Relaxed structures: TiCu6Al6

In TiCu6Al6, one Al atom in 12 (site 2 of 3) was replaced by Zn, Ge or Pb. All runs used one cell of 26 atoms, in which the atoms and the lattice relaxed.

TiCu6Al6 (C2/m), relaxed in r2SCAN:
{"group": "C2/m", "cell": {"a": 9.733, "b": 8.448, "c": 4.972, "beta": 120.69}, "sites": [["Al", "4g", 0, 0.3396, 0], ["Al", "4h", 0, 0.1753, 0.5], ["Al", "4i", 0.1592, 0.5, 0.6596], ["Cu", "4e", 0.25, 0.25, 0], ["Cu", "4f", 0.25, 0.25, 0.5], ["Cu", "4i", 0.2401, 0, 0.74], ["Ti", "2a", 0, 0, 0]]}

TiCu6Al6 (C2/m), relaxed in PBEsol:
{"group": "C2/m", "cell": {"a": 9.71, "b": 8.438, "c": 4.968, "beta": 120.73}, "sites": [["Al", "4g", 0, 0.3385, 0], ["Al", "4h", 0, 0.1733, 0.5], ["Al", "4i", 0.1599, 0.5, 0.6603], ["Cu", "4e", 0.25, 0.25, 0], ["Cu", "4f", 0.25, 0.25, 0.5], ["Cu", "4i", 0.2412, 0, 0.7412], ["Ti", "2a", 0, 0, 0]]}

Zn substituting for Al (site 2 of 3) in TiCu6Al6 (C2/m), 1 in 12, relaxed in r2SCAN:
26
Lattice="-2.4779 4.188 4.2243 2.4779 -4.188 4.2243 7.4302 4.1859 4.2243" pbc="T T T"
Zn 0 0 2.857
Al 2.468 -1.34 4.226
Al 2.465 1.338 4.223
Cu -0.003 2.22 4.228
Cu 4.956 2.192 4.229
Ti 2.476 4.187 4.231
Al 0 0 5.53
Al 4.954 -0.001 5.58
Al -0.023 4.19 5.748
Al 4.975 4.184 5.748
Cu 1.235 -2.076 6.341
Cu 3.714 -2.079 6.341
Cu 1.235 2.096 6.337
Cu 3.714 2.097 6.337
Cu 6.194 2.077 6.341
Cu 1.238 6.277 6.337
Cu 3.717 6.278 6.337
Al 2.473 0.006 6.94
Al 7.435 -0.008 6.94
Al 2.476 4.187 7.098
Ti 0 0 8.431
Al 4.965 2.848 8.447
Al 4.962 5.526 8.45
Cu 2.474 1.994 8.453
Cu 7.433 1.966 8.452
Cu 6.195 6.262 10.566

Zn substituting for Al (site 2 of 3) in TiCu6Al6 (C2/m), 1 in 12, relaxed in PBEsol:
26
Lattice="-2.4762 4.1763 4.2172 2.4762 -4.1763 4.2172 7.4236 4.1733 4.2172" pbc="T T T"
Zn 0 0 2.845
Al 2.465 -1.341 4.217
Al 2.462 1.34 4.215
Cu -0.003 2.2 4.22
Cu 4.952 2.174 4.221
Ti 2.474 4.175 4.224
Al 0 0 5.529
Al 4.95 -0.002 5.579
Al -0.025 4.178 5.718
Al 4.972 4.172 5.718
Cu 1.236 -2.071 6.33
Cu 3.71 -2.075 6.33
Cu 1.234 2.089 6.327
Cu 3.711 2.091 6.326
Cu 6.19 2.072 6.33
Cu 1.237 6.259 6.326
Cu 3.714 6.26 6.327
Al 2.471 0.006 6.951
Al 7.429 -0.009 6.951
Al 2.474 4.175 7.078
Ti 0 0 8.419
Cu 2.472 2 8.439
Cu 7.426 1.974 8.437
Al 4.962 2.834 8.432
Al 4.959 5.515 8.434
Cu 6.188 6.245 10.547

Ge substituting for Al (site 2 of 3) in TiCu6Al6 (C2/m), 1 in 12, relaxed in r2SCAN:
26
Lattice="-2.5028 4.1814 4.2054 2.5028 -4.1814 4.2054 7.5144 4.185 4.2054" pbc="T T T"
Ti 0 0 0.038
Cu 1.272 2.11 2.126
Cu 3.755 2.093 2.116
Ge 0 0 2.809
Al 2.546 -1.334 4.206
Al 2.544 1.33 4.22
Cu -0.014 2.183 4.198
Cu 5.021 2.183 4.212
Al 0 0 5.516
Al 5.009 0.002 5.554
Al 0.02 4.18 5.685
Al 4.991 4.186 5.685
Cu 1.239 -2.063 6.298
Cu 1.258 2.084 6.287
Cu 3.759 2.092 6.321
Cu 6.242 2.075 6.331
Al 2.499 0.008 6.936
Al 7.518 -0.004 6.936
Al 2.506 4.183 7.064
Ti 5.009 0.002 8.406
Cu 2.493 2.002 8.418
Cu 7.529 2.002 8.404
Al 4.97 2.855 8.426
Al 4.969 5.519 8.412
Cu 6.256 2.101 10.493
Cu 6.276 6.248 10.504

Ge substituting for Al (site 2 of 3) in TiCu6Al6 (C2/m), 1 in 12, relaxed in PBEsol:
26
Lattice="-2.4988 4.1696 4.2008 2.4988 -4.1696 4.2008 7.502 4.173 4.2008" pbc="T T T"
Ti 0 0 0.043
Cu 1.268 2.103 2.119
Cu 3.749 2.088 2.112
Ge 0 0 2.801
Al 2.534 -1.336 4.2
Al 2.532 1.333 4.213
Cu -0.013 2.168 4.194
Cu 5.013 2.168 4.207
Al 0 0 5.526
Al 5 0.002 5.554
Al 0.02 4.169 5.665
Al 4.983 4.174 5.665
Cu 1.238 -2.059 6.291
Cu 1.255 2.078 6.283
Cu 3.753 2.085 6.313
Cu 6.234 2.07 6.32
Al 2.496 0.007 6.944
Al 7.505 -0.004 6.944
Al 2.502 4.171 7.048
Ti 5 0.002 8.395
Cu 2.489 2.005 8.407
Cu 7.515 2.005 8.395
Al 4.97 2.84 8.414
Al 4.968 5.508 8.401
Cu 6.247 2.095 10.483
Cu 6.263 6.232 10.492

Pb substituting for Al (site 2 of 3) in TiCu6Al6 (C2/m), 1 in 12, relaxed in r2SCAN:
26
Lattice="-2.5185 4.2384 4.2443 2.5185 -4.2384 4.2443 7.5684 4.246 4.2443" pbc="T T T"
Pb 0 0 2.833
Cu 5.062 2.194 4.248
Al 2.581 -1.357 4.265
Al 2.583 1.362 4.261
Cu -0.025 2.306 4.266
Al 0 0 5.624
Al 5.043 0.004 5.582
Al 4.978 4.216 5.7
Al 0.071 4.268 5.7
Cu 1.276 2.132 6.343
Cu 1.204 -1.994 6.383
Cu 3.85 -1.987 6.417
Cu 6.237 1.995 6.417
Cu 3.773 2.128 6.371
Cu 1.277 6.357 6.371
Al 2.521 0.044 6.998
Al 7.566 -0.037 6.998
Al 2.525 4.242 7.12
Ti 0 0 8.414
Ti 5.043 0.004 8.471
Cu 7.594 1.94 8.51
Cu 2.507 2.052 8.492
Al 4.985 2.884 8.505
Al 4.988 5.603 8.509
Cu 6.292 2.114 10.588
Cu 6.364 6.24 10.627

Pb substituting for Al (site 2 of 3) in TiCu6Al6 (C2/m), 1 in 12, relaxed in PBEsol:
26
Lattice="-2.5127 4.2274 4.2382 2.5127 -4.2274 4.2382 7.5515 4.2353 4.2382" pbc="T T T"
Pb 0 0 2.824
Cu 5.051 2.18 4.241
Al 2.566 -1.36 4.258
Al 2.568 1.366 4.253
Cu -0.026 2.297 4.26
Al 0 0 5.623
Al 5.032 0.004 5.579
Al 4.97 4.203 5.683
Al 0.068 4.26 5.683
Cu 1.272 2.128 6.336
Cu 1.203 -1.988 6.376
Cu 3.838 -1.98 6.407
Cu 6.226 1.988 6.407
Cu 3.765 2.122 6.361
Cu 1.274 6.34 6.361
Al 2.516 0.047 7.001
Al 7.548 -0.039 7.001
Al 2.519 4.231 7.101
Ti 0 0 8.401
Ti 5.032 0.004 8.457
Cu 7.577 1.938 8.499
Cu 2.501 2.056 8.48
Al 4.983 2.869 8.492
Al 4.986 5.596 8.497
Cu 6.28 2.107 10.574
Cu 6.348 6.223 10.614
